Relaxed structures from a DFT study of Si on Al's site next to interstitial H in Al2O3 (R-3c)

They can include metastable forms and reference structures, such as a clean host or a free molecule. Learned potentials proposed many of the starting structures, and made any amorphous part.

A periodic cell (Al75HO114Si), relaxed in DD-r2SCAN (32.2% exact exchange):
191
Lattice="4.7188 10.8976 -4.2966 7.0782 -9.5354 -4.2966 -11.797 -1.3622 -4.2966" pbc="T T T"
O -0.724 -1.466 -11.813
O 1.644 0.113 -11.813
O -0.919 1.359 -11.815
Al 0.003 0.003 -10.978
Al 0.018 -2.728 -10.504
Al -2.371 1.342 -10.499
Al 2.36 1.365 -10.507
O -1.627 -5.358 -9.675
O -3.791 -4.104 -9.664
O 0.924 -4.095 -9.67
O -1.589 -2.871 -9.654
O 3.082 -2.833 -9.661
O -3.802 -1.337 -9.694
O 0.738 -1.25 -9.668
O 5.434 -1.248 -9.666
O -1.418 0.004 -9.663
O -4.01 1.23 -9.676
O 0.729 1.258 -9.672
O -1.649 2.824 -9.669
O 3.084 2.841 -9.654
O -3.818 4.079 -9.672
O 0.908 4.083 -9.674
O -1.643 5.327 -9.665
O 3.281 0.023 -9.639
O 5.445 1.258 -9.645
Al -4.744 2.697 -8.854
Al 4.72 2.721 -8.859
Al -4.714 -5.462 -8.835
Al 0.007 -5.458 -8.84
Al -2.282 -1.393 -8.823
Al 2.368 -1.36 -8.826
Al 7.076 -1.364 -8.824
Al -0.016 2.721 -8.838
Al -2.359 6.801 -8.821
Al -4.721 -8.183 -8.358
Al -2.353 -4.1 -8.355
Al 2.36 -4.088 -8.357
Al -4.687 -0.106 -8.365
Al 0.012 0.009 -8.359
Al -2.377 4.078 -8.357
Al 2.316 4.1 -8.372
Al -4.713 8.176 -8.355
Al 4.734 0.008 -8.331
Al 9.426 -0.001 -8.348
O 6.383 -0.132 -7.558
O -5.442 1.446 -7.563
O 1.416 2.729 -7.551
O -0.909 -9.534 -7.512
O -3.077 -8.286 -7.521
O -5.441 -6.717 -7.515
O -0.718 -6.71 -7.521
O -3.266 -5.462 -7.52
O 1.446 -5.455 -7.519
O -5.432 -4.222 -7.506
O -0.715 -4.208 -7.516
O 3.991 -4.203 -7.517
O -3.053 -2.64 -7.49
O 1.645 -2.609 -7.519
O 6.353 -2.623 -7.515
O -0.888 -1.363 -7.519
O 8.536 -1.385 -7.538
O 3.815 -1.347 -7.501
O -3.063 -0.132 -7.509
O 1.645 -0.1 -7.52
O -0.727 1.471 -7.52
O 8.699 1.477 -7.525
O 4.005 1.556 -7.46
O -3.283 2.713 -7.525
O -5.452 3.968 -7.539
O -0.739 3.978 -7.522
O 3.983 4.019 -7.482
O 8.699 3.974 -7.516
O -7.797 5.569 -7.52
O -3.091 5.556 -7.522
O 1.629 5.565 -7.518
O -5.629 6.816 -7.515
O -0.922 6.808 -7.51
O -3.089 8.065 -7.506
O -5.606 -1.414 -7.436
O 6.083 2.761 -7.434
Al -7.081 -6.823 -6.68
Al -2.356 -6.813 -6.694
Al 2.357 -6.813 -6.679
Al -4.695 -2.757 -6.657
Al 0.01 -2.727 -6.686
Al 4.727 -2.739 -6.671
Al 9.442 -2.724 -6.68
Al 7.067 1.328 -6.653
Al -7.07 1.353 -6.724
Al -2.366 1.352 -6.688
Al 2.325 1.38 -6.688
Al -4.721 5.439 -6.687
Al -0.016 5.45 -6.679
Al 4.728 5.579 -6.684
Al -2.361 9.531 -6.672
Si 4.574 2.941 -6.254
Al 2.36 -9.538 -6.206
Al -4.726 -5.46 -6.21
Al 4.714 -5.465 -6.206
Al -0.002 -5.443 -6.213
Al -7.051 -1.378 -6.202
Al -2.359 -1.366 -6.202
Al 2.37 -1.35 -6.201
Al 7.093 -1.35 -6.178
Al -9.432 2.716 -6.216
Al -4.718 2.713 -6.227
Al -0.017 2.734 -6.211
Al -2.367 6.814 -6.2
Al 2.33 6.839 -6.204
Al 7.093 6.829 -6.206
O 2.942 2.752 -5.509
O 5.421 4.358 -5.468
O 0.9 -6.806 -5.353
O 5.628 -6.823 -5.37
O -1.635 -5.562 -5.359
O 3.073 -5.565 -5.37
O 7.805 -5.569 -5.376
O -8.709 -3.969 -5.367
O -3.995 -3.992 -5.361
O 0.723 -3.97 -5.377
O 5.439 -4.019 -5.361
O -1.436 -2.718 -5.37
O 3.268 -2.728 -5.372
O 5.448 -1.572 -5.353
O -8.701 -1.469 -5.375
O 0.73 -1.46 -5.372
O -6.351 0.108 -5.372
O -1.635 0.11 -5.368
O 3.091 0.146 -5.376
O 5.913 0.885 -5.367
O -8.518 1.354 -5.387
O -3.81 1.355 -5.377
O 0.906 1.369 -5.377
O -6.353 2.607 -5.39
O -1.647 2.613 -5.373
O -4 4.189 -5.379
O 0.684 4.216 -5.372
O -1.466 5.452 -5.367
O 3.253 5.504 -5.37
O 0.704 6.705 -5.375
O 5.443 6.773 -5.382
O 3.081 8.301 -5.375
O 0.914 9.536 -5.376
O 3.055 -8.065 -5.346
O -6.162 -2.743 -5.341
O -3.983 -1.485 -5.343
H 4.972 2.343 -5.077
Al 4.708 -8.175 -4.528
Al -2.359 -4.075 -4.536
Al 2.358 -4.08 -4.54
Al 4.743 -0.067 -4.534
Al -9.431 -0.002 -4.541
Al -4.717 -0.005 -4.535
Al -0.001 0.01 -4.534
Al -2.369 4.084 -4.535
Al 2.317 4.142 -4.537
Al 4.713 8.208 -4.531
Al 4.73 -2.754 -4.053
Al 0.006 -2.698 -4.07
Al -7.073 1.356 -4.077
Al -2.361 1.362 -4.063
Al 2.366 1.365 -4.066
Al -0.024 5.455 -4.055
Al 4.707 5.482 -4.07
Al 2.345 -6.797 -4.042
Al -4.728 -2.725 -4.045
O 4.011 1.246 -3.256
O 3.806 4.087 -3.262
O 1.63 -5.303 -3.243
O 3.805 -4.093 -3.217
O -0.925 -4.049 -3.238
O -3.088 -2.829 -3.217
O 1.641 -2.817 -3.228
O 4.001 -1.267 -3.223
O -5.446 -1.248 -3.211
O -0.721 -1.239 -3.222
O -3.275 0.008 -3.217
O 1.451 0.01 -3.227
O -5.446 1.253 -3.216
O -0.722 1.258 -3.225
O -3.089 2.827 -3.219
O 1.641 2.837 -3.237
O -0.921 4.08 -3.224
O 1.627 5.34 -3.224
Al -2.359 -1.351 -2.381
Al 2.365 -1.35 -2.387
Al 0.002 2.726 -2.389
Al -0.002 0.009 -1.911
O 0.92 -1.341 -1.071
O -1.64 -0.102 -1.074
O 0.727 1.473 -1.076

A periodic cell (Al75HO114Si, charge -1, net moment 1 μB), relaxed in DD-r2SCAN (32.2% exact exchange):
191
Lattice="4.7188 10.8976 -4.2966 7.0782 -9.5354 -4.2966 -11.797 -1.3622 -4.2966" pbc="T T T"
O -0.723 -1.48 -11.807
O 1.63 0.111 -11.82
O -0.913 1.368 -11.809
Al -0.001 0.001 -10.987
Al 0.001 -2.724 -10.504
Al -2.358 1.361 -10.507
Al 2.363 1.362 -10.506
O -1.636 -5.335 -9.669
O -3.807 -4.089 -9.665
O 0.911 -4.086 -9.666
O -1.634 -2.837 -9.673
O 3.079 -2.833 -9.668
O -3.998 -1.255 -9.66
O 0.73 -1.255 -9.668
O -1.427 -0.003 -9.682
O 3.261 -0.003 -9.663
O -3.994 1.251 -9.66
O 0.73 1.252 -9.668
O -1.634 2.834 -9.665
O 3.085 2.836 -9.668
O -3.806 4.09 -9.673
O 0.914 4.078 -9.669
O -1.641 5.337 -9.669
O 5.413 -1.285 -9.613
O 5.434 1.238 -9.65
Al -2.352 -1.36 -8.855
Al -4.725 2.729 -8.855
Al -4.724 -5.452 -8.831
Al 0.003 -5.457 -8.824
Al 2.365 -1.362 -8.828
Al 7.078 -1.343 -8.841
Al 0.004 2.721 -8.831
Al 4.735 2.715 -8.841
Al -2.355 6.817 -8.824
Al -4.724 -8.18 -8.357
Al -2.356 -4.093 -8.362
Al 2.363 -4.089 -8.355
Al 0.01 -0.005 -8.365
Al 4.728 0.004 -8.353
Al 9.428 0.006 -8.353
Al -2.357 4.093 -8.362
Al 2.367 4.085 -8.357
Al -4.719 8.177 -8.355
Al -4.719 0 -8.305
O -5.676 -1.454 -7.577
O -2.982 -0.102 -7.577
O -5.5 1.555 -7.577
O -0.929 -9.541 -7.513
O -3.088 -8.281 -7.519
O -5.444 -6.708 -7.518
O -0.733 -6.691 -7.52
O -3.276 -5.453 -7.523
O 1.444 -5.434 -7.511
O -5.451 -4.218 -7.525
O -0.724 -4.198 -7.52
O 3.999 -4.192 -7.524
O -3.073 -2.621 -7.536
O 1.644 -2.617 -7.519
O 6.359 -2.618 -7.512
O -0.881 -1.384 -7.528
O 3.798 -1.359 -7.511
O 8.526 -1.364 -7.511
O 1.636 -0.111 -7.519
O 6.356 -0.113 -7.502
O -0.7 1.475 -7.525
O 3.993 1.471 -7.511
O 8.716 1.474 -7.502
O -3.272 2.736 -7.536
O 1.452 2.726 -7.518
O 6.161 2.724 -7.502
O -5.44 4.015 -7.528
O -0.718 3.976 -7.523
O 3.99 3.974 -7.512
O 8.714 3.979 -7.511
O -7.801 5.559 -7.519
O -3.082 5.559 -7.52
O 1.636 5.553 -7.519
O -5.635 6.819 -7.519
O -0.918 6.797 -7.52
O -3.095 8.054 -7.511
O 1.551 -8.196 -7.39
Al -7.082 -6.813 -6.685
Al -2.36 -6.812 -6.685
Al 2.353 -6.805 -6.655
Al -4.715 -2.771 -6.693
Al 0.02 -2.742 -6.682
Al 4.719 -2.725 -6.69
Al 9.437 -2.721 -6.685
Al -7.121 1.382 -6.693
Al -2.322 1.389 -6.693
Al 2.362 1.36 -6.685
Al 7.078 1.362 -6.667
Al 0 5.449 -6.685
Al 4.717 5.448 -6.69
Al -4.715 5.475 -6.682
Al -2.363 9.527 -6.655
H -4.719 0 -6.555
Al -4.721 -5.466 -6.205
Al -0.004 -5.452 -6.2
Al 4.716 -5.452 -6.21
Al -7.127 -1.405 -6.247
Al -2.299 -1.383 -6.247
Al 2.359 -1.364 -6.208
Al 7.076 -1.364 -6.211
Al -9.452 2.735 -6.205
Al 0.015 2.731 -6.205
Al 4.718 2.726 -6.211
Al -4.732 2.787 -6.247
Al -2.355 6.809 -6.2
Al 2.357 6.814 -6.21
Al 7.076 6.811 -6.208
O 3.073 -8.051 -5.353
O 5.632 -6.815 -5.371
O -1.645 -5.557 -5.371
O 7.792 -5.556 -5.372
O 3.085 -5.548 -5.366
O -8.715 -3.979 -5.369
O -4.005 -4.004 -5.374
O 0.725 -3.975 -5.371
O 5.438 -3.983 -5.371
O -6.165 -2.716 -5.376
O -1.433 -2.737 -5.376
O 3.266 -2.73 -5.372
O -3.925 -1.577 -5.381
O -8.733 -1.478 -5.376
O 0.724 -1.471 -5.369
O 5.429 -1.488 -5.385
O -6.482 0.1 -5.381
O -1.645 0.106 -5.376
O 3.078 0.108 -5.376
O -8.543 1.383 -5.374
O 0.916 1.359 -5.372
O 5.631 1.365 -5.364
O -3.751 1.476 -5.381
O -6.348 2.61 -5.376
O -1.609 2.62 -5.374
O 3.081 2.617 -5.369
O -3.993 4.215 -5.376
O 0.729 4.202 -5.372
O 5.434 4.215 -5.385
O -1.444 5.441 -5.371
O 3.269 5.455 -5.371
O 0.719 6.703 -5.371
O 5.439 6.709 -5.372
O 3.089 8.275 -5.366
O 0.928 9.536 -5.353
O 0.899 -6.77 -5.317
Si -4.719 0 -5.164
Al 4.717 -0.008 -4.559
Al 4.702 -8.183 -4.545
Al -2.373 -4.086 -4.534
Al 2.357 -4.092 -4.531
Al -9.43 0.011 -4.534
Al -0.009 0.001 -4.527
Al -2.354 4.074 -4.534
Al 2.359 4.092 -4.535
Al 4.715 8.178 -4.531
Al 2.358 -6.822 -4.056
Al -0.004 -2.727 -4.059
Al 4.709 -2.731 -4.068
Al 2.352 1.362 -4.065
Al -0.004 5.456 -4.06
Al 4.717 5.46 -4.068
Al -4.728 -2.689 -4.009
Al -2.386 1.337 -4.009
Al -7.044 1.352 -4.009
O 1.642 -5.335 -3.214
O -0.912 -4.092 -3.227
O 3.804 -4.086 -3.222
O -3.07 -2.845 -3.216
O 1.63 -2.841 -3.222
O -0.71 -1.258 -3.215
O 3.961 -1.27 -3.231
O 1.444 0.001 -3.223
O 3.985 1.247 -3.239
O -0.71 1.255 -3.223
O 1.634 2.839 -3.227
O -3.08 2.85 -3.216
O -0.909 4.089 -3.222
O 3.791 4.105 -3.229
O 1.631 5.344 -3.221
O -5.476 -1.37 -3.094
O -3.155 0.03 -3.094
Al -2.351 -1.361 -2.359
Al 2.334 -1.372 -2.386
Al -0.001 2.725 -2.388
Al -4.719 0 -2.083
Al -0.001 0.005 -1.903
O 0.913 -1.366 -1.074
O 0.728 1.478 -1.074
O -1.594 -0.118 -1.02

A periodic cell (Al75HO114Si, charge +2), relaxed in r2SCAN:
191
Lattice="4.7594 10.9914 -4.332 7.1392 -9.6175 -4.332 -11.8986 -1.3739 -4.332" pbc="T T T"
O -0.73 -1.484 -11.908
O 1.657 0.109 -11.903
O -0.923 1.373 -11.899
Al 0.004 -0.008 -11.07
Al -0.005 -2.746 -10.586
Al -2.389 1.367 -10.586
Al 2.388 1.37 -10.581
O -1.654 -5.384 -9.754
O -3.839 -4.131 -9.756
O 0.915 -4.116 -9.745
O -1.654 -2.857 -9.747
O 3.111 -2.867 -9.738
O -4.029 -1.262 -9.747
O 0.73 -1.26 -9.741
O 5.493 -1.265 -9.747
O -1.452 0.016 -9.721
O 3.305 -0.002 -9.742
O -4.034 1.263 -9.745
O 0.731 1.263 -9.734
O 5.488 1.264 -9.746
O -1.656 2.855 -9.739
O 3.093 2.859 -9.725
O -3.838 4.118 -9.746
O 0.919 4.128 -9.741
O -1.643 5.372 -9.728
Al -0.002 2.752 -8.974
Al -4.754 -5.501 -8.907
Al -0.006 -5.495 -8.907
Al -2.38 -1.375 -8.904
Al 2.384 -1.371 -8.906
Al 7.138 -1.346 -8.907
Al -4.769 2.745 -8.916
Al 4.758 2.748 -8.906
Al -2.38 6.871 -8.911
Al -4.756 -8.245 -8.362
Al -2.381 -4.119 -8.422
Al 2.346 -4.102 -8.42
Al -4.764 -0.005 -8.426
Al 0.01 -0.009 -8.421
Al 4.758 0 -8.423
Al 9.522 -0.002 -8.417
Al -2.397 4.118 -8.429
Al 2.387 4.138 -8.429
Al -4.758 8.241 -8.421
O -0.917 -9.614 -7.575
O -3.105 -8.357 -7.563
O -5.491 -6.76 -7.573
O -0.726 -6.757 -7.58
O -3.304 -5.498 -7.583
O 1.463 -5.492 -7.583
O 4.057 -4.257 -7.596
O -5.494 -4.241 -7.59
O -0.73 -4.231 -7.58
O -3.108 -2.634 -7.582
O 1.647 -2.629 -7.574
O 6.408 -2.641 -7.585
O -5.681 -1.379 -7.585
O -0.923 -1.359 -7.57
O 3.835 -1.375 -7.576
O 8.592 -1.381 -7.589
O -3.11 -0.109 -7.578
O 1.648 -0.101 -7.574
O 6.408 -0.116 -7.58
O -5.481 1.484 -7.577
O 4.027 1.484 -7.58
O 8.791 1.484 -7.578
O -3.287 2.749 -7.565
O 6.215 2.745 -7.582
O -5.49 4.007 -7.59
O 4.021 4.006 -7.576
O 8.791 4.01 -7.586
O -7.87 5.605 -7.583
O -3.103 5.599 -7.57
O 1.646 5.603 -7.583
O -5.684 6.871 -7.582
O -0.923 6.868 -7.585
O -3.107 8.129 -7.579
O -0.71 1.535 -7.527
O 1.412 2.749 -7.543
O -0.705 3.972 -7.544
Al -4.774 5.501 -6.753
Al 0.002 5.52 -6.768
Al -7.148 -6.869 -6.742
Al -2.373 -6.864 -6.743
Al 2.364 -6.873 -6.743
Al -4.759 -2.749 -6.747
Al -0.008 -2.744 -6.735
Al 4.759 -2.748 -6.74
Al 9.523 -2.747 -6.741
Al -7.134 1.37 -6.734
Al -2.406 1.356 -6.741
Al 2.402 1.36 -6.736
Al 7.137 1.371 -6.741
Al 4.759 5.493 -6.742
Al -2.375 9.619 -6.741
Al 2.376 -9.616 -6.254
Al -4.761 -5.487 -6.259
Al -0.002 -5.49 -6.254
Al -7.133 -1.376 -6.253
Al -2.383 -1.373 -6.253
Al 2.376 -1.381 -6.253
Al 7.143 -1.373 -6.251
Al -9.499 2.747 -6.25
Al -4.781 2.744 -6.274
Si 0.021 2.749 -6.347
Al 4.764 2.745 -6.257
Al -2.386 6.883 -6.263
Al 2.397 6.872 -6.266
Al 7.133 6.871 -6.252
Al 4.7 -5.521 -6.21
O 5.509 -4.052 -5.462
O 0.844 1.456 -5.472
O 0.718 4.137 -5.481
O 3.116 -8.123 -5.428
O 0.916 -6.871 -5.417
O 5.691 -6.866 -5.421
O -1.655 -5.604 -5.415
O 3.085 -5.61 -5.414
O 7.881 -5.625 -5.407
O -8.787 -4.015 -5.415
O -4.031 -4.006 -5.419
O 0.724 -4.002 -5.414
O -6.215 -2.751 -5.418
O 3.308 -2.762 -5.422
O -1.459 -2.736 -5.411
O -8.788 -1.488 -5.417
O -4.028 -1.475 -5.415
O 0.726 -1.467 -5.413
O 5.486 -1.499 -5.418
O -6.402 0.115 -5.416
O -1.654 0.144 -5.409
O 3.079 0.122 -5.406
O -8.597 1.368 -5.41
O -3.801 1.41 -5.401
O 5.677 1.368 -5.416
O -6.414 2.637 -5.417
O 3.103 2.622 -5.412
O -1.519 2.72 -5.427
O -4.07 4.235 -5.439
O 5.481 4.229 -5.416
O -1.446 5.493 -5.407
O 3.29 5.486 -5.419
O 0.732 6.744 -5.426
O 5.482 6.754 -5.416
O 3.109 8.355 -5.415
O 0.923 9.621 -5.416
Al 4.757 -8.249 -4.568
Al -2.381 -4.112 -4.581
Al 2.366 -4.116 -4.565
Al -9.501 -0.011 -4.556
Al -4.759 0.003 -4.573
Al -0.004 0.01 -4.571
Al 4.762 -0.007 -4.573
Al 2.398 4.106 -4.572
Al -2.489 4.183 -4.637
Al 4.76 8.238 -4.572
Al 2.371 -6.873 -4.085
Al -4.76 -2.74 -4.096
Al -0.003 -2.742 -4.087
Al 4.754 -2.747 -4.088
Al -2.384 1.345 -4.056
Al -7.137 1.376 -4.089
Al 2.412 1.378 -4.066
H -0.664 3.411 -4.088
Al 4.757 5.496 -4.093
Al 0.04 5.589 -4.124
O -0.925 -4.122 -3.25
O 3.841 -4.124 -3.256
O 1.65 -2.854 -3.251
O 4.027 -1.261 -3.257
O 1.45 0.019 -3.265
O -5.479 1.267 -3.258
O -3.067 2.886 -3.274
O -0.773 4.05 -3.338
O 3.835 4.115 -3.25
O 1.648 5.375 -3.278
O 1.649 -5.384 -3.248
O -3.112 -2.863 -3.247
O -5.487 -1.259 -3.249
O -0.734 -1.249 -3.249
O -3.302 -0.003 -3.242
O -0.722 1.29 -3.241
O 4.043 1.261 -3.244
O 1.655 2.842 -3.239
Al -2.385 -1.381 -2.401
Al 2.383 -1.372 -2.41
Al 0.081 2.669 -2.276
Al -0.005 -0.032 -1.914
O 0.926 -1.381 -1.086
O -1.65 -0.11 -1.08
O 0.734 1.451 -1.048

A periodic cell (Al75HO114Si), relaxed in r2SCAN:
191
Lattice="4.7594 10.9914 -4.332 7.1392 -9.6175 -4.332 -11.8986 -1.3739 -4.332" pbc="T T T"
O -0.73 -1.479 -11.91
O 1.658 0.114 -11.911
O -0.927 1.371 -11.912
Al 0.003 0.003 -11.07
Al 0.018 -2.752 -10.588
Al -2.392 1.353 -10.584
Al 2.381 1.376 -10.591
O -1.641 -5.404 -9.755
O -3.834 -1.349 -9.773
O -4.045 1.241 -9.756
O 0.735 1.268 -9.752
O -3.85 4.115 -9.751
O 0.916 4.118 -9.754
O -3.824 -4.14 -9.743
O 0.932 -4.131 -9.75
O -1.603 -2.896 -9.733
O 3.109 -2.858 -9.74
O 0.743 -1.261 -9.748
O 5.48 -1.259 -9.746
O -1.43 0.004 -9.742
O 3.309 0.022 -9.719
O 5.491 1.267 -9.726
O -1.664 2.848 -9.749
O 3.11 2.867 -9.735
O -1.657 5.373 -9.744
Al -4.754 -5.509 -8.909
Al 0.007 -5.505 -8.915
Al -2.301 -1.405 -8.898
Al 2.388 -1.372 -8.9
Al 7.137 -1.375 -8.898
Al -4.784 2.72 -8.928
Al -0.016 2.744 -8.912
Al 4.762 2.742 -8.935
Al -2.379 6.86 -8.896
Al -4.762 -8.254 -8.424
Al -2.373 -4.136 -8.421
Al 2.381 -4.123 -8.423
Al -4.727 -0.107 -8.43
Al 0.012 0.009 -8.426
Al 4.774 0.007 -8.399
Al 9.507 -0.001 -8.415
Al -2.397 4.113 -8.424
Al 2.335 4.135 -8.44
Al -4.754 8.246 -8.421
O -0.917 -9.616 -7.574
O -3.103 -8.358 -7.583
O -5.487 -6.775 -7.577
O -0.724 -6.767 -7.584
O -3.295 -5.509 -7.582
O 1.459 -5.502 -7.581
O -5.479 -4.259 -7.567
O -0.721 -4.245 -7.577
O 4.026 -4.239 -7.578
O -3.079 -2.663 -7.551
O 1.659 -2.632 -7.581
O 6.407 -2.645 -7.576
O -0.896 -1.375 -7.581
O 3.847 -1.359 -7.563
O 8.609 -1.397 -7.6
O -3.09 -0.133 -7.57
O 1.658 -0.101 -7.582
O 6.437 -0.133 -7.619
O -5.49 1.459 -7.627
O -0.734 1.484 -7.581
O 8.773 1.49 -7.586
O -3.311 2.736 -7.587
O 1.428 2.753 -7.613
O -5.499 4.002 -7.6
O -0.746 4.012 -7.584
O 8.774 4.008 -7.578
O -7.864 5.618 -7.582
O -3.117 5.604 -7.583
O 1.643 5.612 -7.579
O -5.678 6.875 -7.577
O -0.93 6.867 -7.572
O -3.116 8.134 -7.568
O -5.655 -1.427 -7.495
O 4.035 1.567 -7.528
O 6.139 2.784 -7.502
O 4.017 4.056 -7.544
Al -2.376 -6.872 -6.751
Al -7.131 1.365 -6.781
Al -7.142 -6.882 -6.737
Al 2.377 -6.872 -6.736
Al -4.735 -2.781 -6.713
Al 0.01 -2.751 -6.742
Al 4.768 -2.762 -6.728
Al 9.524 -2.747 -6.737
Al 7.125 1.341 -6.709
Al -2.386 1.364 -6.744
Al 2.344 1.392 -6.745
Al -4.762 5.486 -6.744
Al -0.016 5.497 -6.735
Al 4.77 5.629 -6.739
Al -2.381 9.613 -6.73
Al 2.381 -9.62 -6.255
Al -4.766 -5.507 -6.259
Al -0.002 -5.49 -6.262
Al 4.755 -5.511 -6.254
Al -7.111 -1.39 -6.25
Al -2.38 -1.378 -6.251
Al 2.39 -1.362 -6.251
Al -9.513 2.739 -6.264
Al -4.759 2.737 -6.275
Al -0.018 2.757 -6.26
Si 4.61 2.97 -6.304
Al 2.35 6.898 -6.252
Al 7.155 6.888 -6.254
Al 7.155 -1.361 -6.225
Al -2.387 6.873 -6.249
O 2.964 2.775 -5.552
O 5.469 4.398 -5.511
O 3.082 -8.134 -5.392
O 0.908 -6.865 -5.398
O 5.677 -6.882 -5.415
O -1.649 -5.61 -5.403
O 3.1 -5.612 -5.415
O 7.872 -5.618 -5.42
O 5.486 -4.053 -5.405
O -8.784 -4.002 -5.411
O -4.029 -4.026 -5.405
O 0.729 -4.004 -5.421
O -6.215 -2.767 -5.384
O 3.296 -2.751 -5.416
O -1.448 -2.741 -5.414
O 5.494 -1.585 -5.397
O -8.776 -1.482 -5.42
O -4.017 -1.498 -5.387
O 0.737 -1.473 -5.416
O -6.406 0.11 -5.416
O -1.65 0.111 -5.412
O 3.118 0.148 -5.42
O 5.966 0.893 -5.407
O -8.591 1.366 -5.432
O -3.843 1.367 -5.421
O 0.913 1.38 -5.421
O -6.408 2.629 -5.434
O -1.661 2.635 -5.417
O -4.034 4.225 -5.423
O 0.689 4.253 -5.415
O -1.479 5.499 -5.411
O 3.281 5.552 -5.414
O 0.71 6.763 -5.419
O 5.49 6.833 -5.427
O 3.107 8.373 -5.419
O 0.922 9.619 -5.42
H 5.021 2.355 -5.13
Al 4.749 -8.245 -4.567
Al -2.379 -4.11 -4.574
Al 2.378 -4.114 -4.58
Al 4.784 -0.068 -4.573
Al -9.512 -0.002 -4.58
Al -4.757 -0.005 -4.574
Al -0.001 0.01 -4.574
Al -2.389 4.119 -4.574
Al 2.336 4.178 -4.575
Al 4.754 8.279 -4.571
Al 2.366 -6.855 -4.075
Al 4.771 -2.777 -4.084
Al -4.768 -2.748 -4.076
Al 0.007 -2.72 -4.101
Al -7.134 1.367 -4.109
Al -2.381 1.374 -4.094
Al 2.386 1.376 -4.097
Al -0.025 5.503 -4.086
Al 4.747 5.529 -4.1
O 1.645 -5.348 -3.27
O -0.933 -4.084 -3.265
O 1.655 -2.841 -3.255
O 4.036 -1.278 -3.25
O 1.463 0.01 -3.254
O -0.728 1.268 -3.252
O 4.046 1.258 -3.284
O 1.655 2.861 -3.263
O -0.929 4.115 -3.25
O 3.838 4.122 -3.288
O 1.641 5.386 -3.25
O 3.838 -4.128 -3.243
O -3.115 -2.854 -3.243
O -5.493 -1.259 -3.238
O -0.727 -1.25 -3.249
O -3.303 0.008 -3.243
O -5.493 1.263 -3.243
O -3.115 2.851 -3.246
Al -2.379 -1.363 -2.402
Al 2.385 -1.361 -2.409
Al 0.002 2.749 -2.411
Al -0.002 0.009 -1.924
O 0.928 -1.352 -1.08
O -1.654 -0.103 -1.083
O 0.733 1.486 -1.084
